Relaxed structures: Fm-3m Rb2S(111) on R-3c Al2O3(0001)

3 cells of Rb2S(111) on 4 of Al2O3(0001), with [11-2] along [1-210]; the film is strained by +0.5% and +0.5% in the plane and −0.4% along its normal. The learned potential PET-MAD placed the film on the substrate, for up to three pairs of terminations. DFT then relaxed up to 6 Å on each side of the interface, with the rest of the substrate held and the rest of the film rigid, and the same atoms of each slab alone.

The interface (64 Al, 96 O, 30 Rb and 15 S atoms), relaxed in r2SCAN+rVV10:
205
Lattice="9.4981 0 0 -4.7491 8.2256 0 0 0 51.2" pbc="T T F"
Al 0.001 2.742 6.846
Al 4.75 2.742 6.846
Al -2.374 6.855 6.846
Al 2.375 6.855 6.846
O 3.249 0.062 7.039
O 7.999 0.062 7.039
O 0.804 1.268 7.039
O 5.553 1.268 7.039
O 3.071 2.781 7.038
O 7.82 2.781 7.038
O 0.875 4.175 7.039
O 5.624 4.175 7.039
O -1.571 5.381 7.039
O 3.178 5.381 7.039
O 0.697 6.894 7.038
O 5.446 6.894 7.038
Al 2.375 1.37 7.921
Al 7.124 1.37 7.921
Al 0 5.483 7.921
Al 4.749 5.483 7.921
Al 0 0 8.185
Al 4.749 0 8.185
Al -2.374 4.112 8.185
Al 2.375 4.112 8.185
O 1.637 0.089 9.185
O 6.386 0.089 9.185
O 3.853 1.371 9.186
O 8.602 1.371 9.186
O 1.634 2.649 9.185
O 6.383 2.649 9.185
O -0.737 4.202 9.185
O 4.012 4.202 9.185
O 1.478 5.484 9.186
O 6.227 5.484 9.186
O -0.74 6.762 9.185
O 4.009 6.762 9.185
Al 0 2.741 10.06
Al 4.749 2.741 10.06
Al -2.375 6.854 10.06
Al 2.375 6.854 10.06
Al 2.374 1.371 10.517
Al 7.123 1.371 10.517
Al 0 5.484 10.517
Al 4.749 5.484 10.517
O 0.727 1.482 11.363
O 5.476 1.482 11.363
O -1.454 2.742 11.363
O 3.295 2.742 11.363
O 0.727 4.001 11.363
O 5.476 4.001 11.363
O -1.647 5.595 11.363
O 3.102 5.595 11.363
O -3.829 6.855 11.363
O 0.92 6.855 11.363
O -1.647 8.114 11.363
O 3.102 8.114 11.363
Al 0 0 12.201
Al 4.749 0 12.201
Al -2.375 4.113 12.201
Al 2.375 4.113 12.201
Al 0 2.742 12.683
Al 4.749 2.742 12.683
Al -2.375 6.855 12.683
Al 2.374 6.855 12.683
O 1.454 0 13.521
O 6.203 0 13.521
O -0.727 1.26 13.521
O 4.022 1.26 13.521
O 1.647 2.853 13.521
O 6.396 2.853 13.521
O -0.92 4.113 13.521
O 3.829 4.113 13.521
O -3.102 5.372 13.521
O 1.647 5.372 13.521
O -0.727 6.966 13.521
O 4.022 6.966 13.521
Al 2.374 1.371 14.359
Al 7.124 1.371 14.359
Al 0 5.484 14.359
Al 4.749 5.484 14.359
Al 0 0 14.842
Al 4.749 0 14.842
Al -2.375 4.113 14.842
Al 2.375 4.113 14.842
O 3.102 0.111 15.68
O 7.851 0.111 15.68
O 0.92 1.371 15.68
O 5.669 1.371 15.68
O 3.102 2.631 15.68
O 7.851 2.631 15.68
O 0.727 4.224 15.68
O 5.476 4.224 15.68
O -1.454 5.484 15.68
O 3.295 5.484 15.68
O 0.727 6.743 15.68
O 5.476 6.743 15.68
Al 0 2.742 16.518
Al 4.749 2.742 16.518
Al -2.375 6.855 16.518
Al 2.374 6.855 16.518
Al 2.374 1.371 17.001
Al 7.124 1.371 17.001
Al 0 5.484 17.001
Al 4.749 5.484 17.001
O -0.727 1.482 17.839
O 4.022 1.482 17.839
O 1.454 2.742 17.839
O 6.203 2.742 17.839
O -0.727 4.001 17.839
O 4.022 4.001 17.839
O -3.102 5.595 17.839
O 1.647 5.595 17.839
O -0.92 6.855 17.839
O 3.829 6.855 17.839
O -3.102 8.114 17.839
O 1.647 8.114 17.839
Al 2.41 4.107 18.724
Al 7.091 4.122 18.745
Al 0.031 8.22 18.693
Al 4.717 8.222 18.722
Al -0.005 2.755 19.017
Al -2.37 6.857 19.035
Al 4.742 2.726 19.198
Al 2.368 6.848 19.201
O 5.49 1.24 20.011
O 3.093 2.838 20.008
O 5.67 4.095 20.014
O 3.098 5.353 20.024
O 0.717 6.94 20.001
O 3.299 8.222 20.009
O 0.691 1.392 20.069
O -1.577 2.835 20.089
O 0.817 4.066 20.1
O -1.68 5.479 20.059
O -3.944 6.962 20.055
O -1.558 8.173 20.07
Al 2.402 1.419 21.102
Al 4.715 5.429 21.061
Al 0.038 5.52 21.149
Al 7.059 1.338 21.152
Al 0.043 8.222 21.295
Al 7.058 4.071 21.423
Al 2.411 4.157 21.408
Al 4.689 8.214 21.361
Al -0.014 2.767 21.491
Al -2.391 6.886 21.578
O 1.556 0.095 22.146
O 3.895 1.291 22.139
O 8.621 1.373 22.137
O 1.619 2.726 22.143
O -0.798 4.181 22.139
O 6.248 5.478 22.112
O -0.748 6.832 22.124
O 4.025 6.776 22.144
O 6.326 0.034 22.205
O 3.99 4.158 22.213
O 6.299 2.683 22.259
O 1.561 5.507 22.255
Al 4.628 2.664 22.891
Al 2.464 6.908 22.889
Rb 0.296 2.228 24.464
Rb 5.322 5.428 24.531
Rb -0.292 7.627 24.562
S 3.94 2.548 25.121
S 2.902 7.435 25.121
S -1.35 5.009 26.103
Rb 6.792 2.187 26.406
Rb 1.784 4.792 26.436
Rb -2.898 7.674 26.733
Rb 3.584 2.282 28.67
Rb 3.306 7.614 28.682
Rb -1.281 4.895 29.152
S 6.627 2.172 29.896
S 1.878 4.914 29.896
S -2.871 7.656 29.896
Rb 0.294 2.171 31.004
Rb 5.043 4.913 31.004
Rb 0.294 7.655 31.004
Rb 6.626 2.171 33.224
Rb 1.877 4.913 33.224
Rb -2.872 7.655 33.224
S 0.295 2.172 34.332
S 5.044 4.914 34.332
S 0.295 7.656 34.332
Rb 3.46 2.171 35.44
Rb -1.289 4.913 35.44
Rb 3.46 7.655 35.44
Rb 0.294 2.171 37.66
Rb 5.043 4.913 37.66
Rb 0.294 7.655 37.66
S 3.461 2.172 38.767
S -1.288 4.914 38.767
S 3.461 7.656 38.767
Rb 6.626 2.171 39.875
Rb 1.877 4.913 39.875
Rb -2.872 7.655 39.875
Rb 3.464 2.174 42.1
Rb -1.285 4.916 42.1
Rb 3.464 7.658 42.1
S 6.629 2.18 43.244
S 1.88 4.921 43.244
S -2.869 7.663 43.244
Rb 0.294 2.176 44.387
Rb 5.043 4.918 44.387
Rb 0.294 7.659 44.387

The strained slab of Fm-3m Rb2S(111) alone (30 Rb and 15 S atoms), relaxed in r2SCAN+rVV10:
45
Lattice="9.4981 0 0 -4.7491 8.2256 0 0 0 33.6" pbc="T T F"
Rb 0.284 2.181 6.751
Rb 5.033 4.923 6.751
Rb 0.284 7.665 6.751
S 3.447 2.184 7.909
S -1.302 4.926 7.909
S 3.447 7.668 7.909
Rb 6.62 2.182 9.04
Rb 1.871 4.924 9.04
Rb -2.878 7.666 9.04
Rb 3.458 2.182 11.275
Rb -1.292 4.924 11.275
Rb 3.458 7.666 11.275
S 6.624 2.183 12.358
S 1.875 4.925 12.358
S -2.874 7.667 12.358
Rb 0.291 2.182 13.466
Rb 5.04 4.924 13.466
Rb 0.291 7.666 13.466
Rb 6.623 2.182 15.686
Rb 1.874 4.924 15.686
Rb -2.875 7.666 15.686
S 0.292 2.183 16.794
S 5.041 4.925 16.794
S 0.292 7.667 16.794
Rb 3.457 2.182 17.901
Rb -1.292 4.924 17.901
Rb 3.457 7.666 17.901
Rb 0.291 2.182 20.122
Rb 5.04 4.924 20.122
Rb 0.291 7.666 20.122
S 3.458 2.183 21.229
S -1.291 4.925 21.229
S 3.458 7.667 21.229
Rb 6.623 2.182 22.337
Rb 1.874 4.924 22.337
Rb -2.875 7.666 22.337
Rb 3.461 2.185 24.562
Rb -1.288 4.927 24.562
Rb 3.461 7.669 24.562
S 6.626 2.191 25.706
S 1.877 4.933 25.706
S -2.872 7.674 25.706
Rb 0.291 2.187 26.849
Rb 5.04 4.929 26.849
Rb 0.291 7.671 26.849
